Relaxed crystal structures

Ba3SrN2F2 (Cm), relaxed in r2SCAN:
{"group": "Cm", "cell": {"a": 13.252, "b": 3.918, "c": 6.833, "beta": 99.79}, "sites": [["Ba", "2a", 0, 0, 0], ["Ba", "2a", 0.2275, 0, 0.7362], ["Ba", "2a", 0.4972, 0, 0.4917], ["Sr", "2a", 0.721, 0, 0.2357], ["N", "2a", 0.1113, 0, 0.358], ["N", "2a", 0.6103, 0, 0.8661], ["F", "2a", 0.3425, 0, 0.133], ["F", "2a", 0.8485, 0, 0.5697]]}

SrSiN2 (Pna21), relaxed in r2SCAN:
{"group": "Pna2_1", "cell": {"a": 5.406, "b": 7.452, "c": 5.39}, "sites": [["Sr", "4a", 0.0813, 0.6176, 0.98], ["Si", "4a", 0.0522, 0.1266, -0.0022], ["N", "4a", -0.0032, 0.0559, 0.3015], ["N", "4a", 0.1384, 0.6875, 0.4518]]}

SrZn3O4 (P63mc), relaxed in r2SCAN:
{"group": "P6_3mc", "cell": {"a": 6.822, "c": 5.45}, "sites": [["Sr", "2b", "1/3", "2/3", 0], ["Zn", "6c", 0.8417, 0.1583, -0.0005], ["O", "2b", "1/3", "2/3", 0.4521], ["O", "6c", 0.1477, 0.8523, 0.858]]}

SrCaNF (R3m), relaxed in r2SCAN:
{"group": "R3m", "cell": {"a": 3.644, "c": 17.79}, "sites": [["Sr", "3a", 0, 0, 0], ["F", "3a", 0, 0, 0.2379], ["Ca", "3a", 0, 0, 0.4805], ["N", "3a", 0, 0, 0.7462]]}

BaSrNF (R3m), relaxed in r2SCAN:
{"group": "R3m", "cell": {"a": 3.855, "c": 19.409}, "sites": [["Ba", "3a", 0, 0, 0], ["F", "3a", 0, 0, 0.2262], ["Sr", "3a", 0, 0, 0.4821], ["N", "3a", 0, 0, 0.7423]]}

Ba3Sr2CaO6 (Pmm2), relaxed in r2SCAN:
{"group": "Pmm2", "cell": {"a": 3.781, "b": 15.882, "c": 3.787}, "sites": [["Ca", "1a", 0, 0, 0.019], ["O", "1c", 0.5, 0, 0.4226], ["Sr", "2h", 0.5, 0.1518, 0.4895], ["O", "2g", 0, 0.1478, 0.9776], ["Ba", "2g", 0, 0.3201, -0.0159], ["O", "2h", 0.5, 0.3176, 0.4823], ["Ba", "1d", 0.5, 0.5, 0.4834], ["O", "1b", 0, 0.5, -0.0171]]}

SrMgTaN3 (Cc), relaxed in r2SCAN:
{"group": "Cc", "cell": {"a": 10.88, "b": 6.263, "c": 5.549, "beta": 89.65}, "sites": [["Sr", "4a", 0, 0.6831, 0.26], ["Ta", "4a", 0.1767, 0.1607, 0.2793], ["Mg", "4a", 0.8293, 0.1564, 0.285], ["N", "4a", 0.2012, 0.126, 0.6302], ["N", "4a", 0.7961, 0.1472, 0.656], ["N", "4a", 0.0122, 0.2671, 0.2397]]}

Ba3SrO4 (P63/mmc), relaxed in r2SCAN:
{"group": "P6_3/mmc", "cell": {"a": 8.95, "c": 5.473}, "sites": [["Ba", "6h", 0.8312, 0.6624, 0.25], ["Sr", "2c", "1/3", "2/3", 0.25], ["O", "2d", "1/3", "2/3", 0.75], ["O", "6h", 0.1744, 0.3488, 0.25]]}

SrCdZnO3 (Cc), relaxed in PBEsol:
{"group": "Cc", "cell": {"a": 10.971, "b": 6.316, "c": 5.391, "beta": 89.99}, "sites": [["Sr", "4a", 0, 0.6916, 0.26], ["Zn", "4a", 0.1658, 0.1653, 0.2765], ["Cd", "4a", 0.8211, 0.1764, 0.2697], ["O", "4a", 0.1769, 0.1196, 0.638], ["O", "4a", 0.8047, 0.1585, 0.6804], ["O", "4a", 0.0063, 0.31, 0.2251]]}

Sr2CdZn3O6 (P1), relaxed in r2SCAN:
{"group": "P1", "cell": {"a": 6.212, "b": 6.156, "c": 5.446, "alpha": 90.04, "beta": 89.89, "gamma": 59.63}, "sites": [["Sr", "1a", 0.303, 0.697, 0.26], ["Sr", "1a", 0.711, 0.3195, 0.759], ["Zn", "1a", 0.0118, 0.3442, 0.2739], ["Cd", "1a", 0.6558, 0.9966, 0.2706], ["Zn", "1a", 1.011, 0.6562, 0.7709], ["Zn", "1a", 0.3469, 0.0102, 0.77], ["O", "1a", 0.0805, 0.3318, 0.6292], ["O", "1a", 0.6819, 0.9448, 0.6739], ["O", "1a", 0.9651, 0.6511, 0.1271], ["O", "1a", 0.3061, 0.0619, 0.1267], ["O", "1a", 0.708, 0.3221, 0.2288], ["O", "1a", 0.2999, 0.7124, 0.7201]]}

Sr3CdZn5O9 (Cc), relaxed in PBEsol:
{"group": "Cc", "cell": {"a": 10.589, "b": 18.374, "c": 5.362, "beta": 89.84}, "sites": [["Sr", "4a", -0.0085, 0.2381, 0.2675], ["Sr", "4a", 0, 0.5646, 0.26], ["Sr", "4a", 0.0226, 0.8924, 0.2642], ["Zn", "4a", 0.184, 0.0573, 0.2753], ["Zn", "4a", 0.1761, 0.3843, 0.28], ["Zn", "4a", 0.1686, 0.7262, 0.2822], ["Cd", "4a", 0.8332, 0.059, 0.2769], ["Zn", "4a", 0.8319, 0.3917, 0.2742], ["Zn", "4a", 0.8203, 0.7209, 0.28], ["O", "4a", 0.208, 0.0405, 0.6353], ["O", "4a", 0.1844, 0.3713, 0.6448], ["O", "4a", 0.1921, 0.7143, 0.6436], ["O", "4a", 0.82, 0.0555, 0.6909], ["O", "4a", 0.8114, 0.3772, 0.6348], ["O", "4a", 0.7934, 0.7061, 0.6414], ["O", "4a", 0.0206, 0.1077, 0.2349], ["O", "4a", 1.0064, 0.4303, 0.2261], ["O", "4a", -0.0069, 0.7628, 0.2396]]}

Sr3CdZn5O9 (Cc), relaxed in r2SCAN:
{"group": "Cc", "cell": {"a": 10.628, "b": 18.419, "c": 5.38, "beta": 89.78}, "sites": [["Sr", "4a", -0.0085, 0.24, 0.2675], ["Sr", "4a", 0.0025, 0.5649, 0.2586], ["Sr", "4a", 0.0272, 0.8904, 0.2632], ["Zn", "4a", 0.1857, 0.0574, 0.2745], ["Zn", "4a", 0.1804, 0.3841, 0.2804], ["Zn", "4a", 0.1704, 0.7256, 0.2826], ["Cd", "4a", 0.8371, 0.0588, 0.2772], ["Zn", "4a", 0.8336, 0.3926, 0.2734], ["Zn", "4a", 0.8199, 0.7199, 0.2804], ["O", "4a", 0.211, 0.0398, 0.6328], ["O", "4a", 0.1884, 0.3714, 0.6442], ["O", "4a", 0.1946, 0.7142, 0.6428], ["O", "4a", 0.824, 0.0559, 0.6919], ["O", "4a", 0.8128, 0.3775, 0.6323], ["O", "4a", 0.791, 0.7047, 0.6404], ["O", "4a", 0.0235, 0.1088, 0.2373], ["O", "4a", 0.0092, 0.4291, 0.2273], ["O", "4a", -0.0062, 0.7601, 0.2432]]}

Sr3CdZn5O9 (Cc), relaxed in r2SCAN:
{"group": "Cc", "cell": {"a": 32.215, "b": 6.074, "c": 5.391, "beta": 89.88}, "sites": [["Sr", "4a", 0, 0.6982, 0.26], ["Sr", "4a", 0.159, 0.1986, 0.2689], ["Sr", "4a", 0.3378, 0.6999, 0.2676], ["Zn", "4a", 0.0559, 0.1702, 0.2737], ["Zn", "4a", 0.1049, 0.6712, 0.2754], ["Zn", "4a", 0.2186, 0.6683, 0.2882], ["Cd", "4a", 0.2728, 0.1816, 0.2832], ["Zn", "4a", 0.3947, 0.1704, 0.2799], ["Zn", "4a", 0.4427, 0.6693, 0.2778], ["O", "4a", -0.0006, 0.2934, 0.2332], ["O", "4a", 0.1618, 0.7963, 0.2372], ["O", "4a", 0.338, 0.2975, 0.2402], ["O", "4a", 0.0643, 0.1252, 0.6324], ["O", "4a", 0.0959, 0.6227, 0.6317], ["O", "4a", 0.2214, 0.6284, 0.6505], ["O", "4a", 0.2685, 0.1695, 0.6962], ["O", "4a", 0.402, 0.1259, 0.6392], ["O", "4a", 0.4357, 0.6277, 0.6387]]}
